Relaxed crystal structures

KAcO2 (R-3m), relaxed in r2SCAN+rVV10:
{"group": "R-3m", "cell": {"a": 3.843, "c": 18.6}, "sites": [["Ac", "3a", 0, 0, 0], ["K", "3b", 0, 0, 0.5], ["O", "6c", 0, 0, 0.2668]]}

AcAgO2 (R-3m), relaxed in r2SCAN+rVV10:
{"group": "R-3m", "cell": {"a": 3.976, "c": 18.387}, "sites": [["Ag", "3a", 0, 0, 0], ["Ac", "3b", 0, 0, 0.5], ["O", "6c", 0, 0, 0.1102]]}

AcBO3 (R3m), relaxed in r2SCAN+rVV10:
{"group": "R3m", "cell": {"a": 5.229, "c": 8.211}, "sites": [["Ac", "3a", 0, 0, 0], ["B", "3a", 0, 0, 0.4418], ["O", "9b", 0.1514, -0.1514, 0.4323]]}

AcScO3 (R3m), relaxed in r2SCAN+rVV10:
{"group": "R3m", "cell": {"a": 3.83, "c": 18.997}, "sites": [["Sc", "3a", 0, 0, 0], ["Ac", "3a", 0, 0, 0.4944], ["O", "3a", 0, 0, 0.1067], ["O", "3a", 0, 0, 0.8938], ["O", "3a", 0, 0, 0.3408]]}

AcGaO3 (R3m), relaxed in r2SCAN+rVV10:
{"group": "R3m", "cell": {"a": 3.909, "c": 17.247}, "sites": [["Ga", "3a", 0, 0, 0], ["Ac", "3a", 0, 0, 0.496], ["O", "3a", 0, 0, 0.1054], ["O", "3a", 0, 0, 0.895], ["O", "3a", 0, 0, 0.3401]]}

AcGaO3 (Cm), relaxed in r2SCAN+rVV10:
{"group": "Cm", "cell": {"a": 7.354, "b": 3.694, "c": 6.228, "beta": 114.63}, "sites": [["Ga", "2a", 0.943, 0, 0], ["Ac", "2a", 0.4908, 0, 0.4878], ["O", "2a", 0.1147, 0, 0.3141], ["O", "2a", 0.8854, 0, 0.6867], ["O", "2a", 0.3448, 0, 0.0221]]}

AcGaO3 (Cm), relaxed in PBEsol:
{"group": "Cm", "cell": {"a": 7.292, "b": 3.717, "c": 6.202, "beta": 114.08}, "sites": [["Ga", "2a", 0.943, 0, 0], ["Ac", "2a", 0.4868, 0, 0.4855], ["O", "2a", 0.1116, 0, 0.3166], ["O", "2a", 0.8815, 0, 0.6839], ["O", "2a", 0.3453, 0, 0.0265]]}
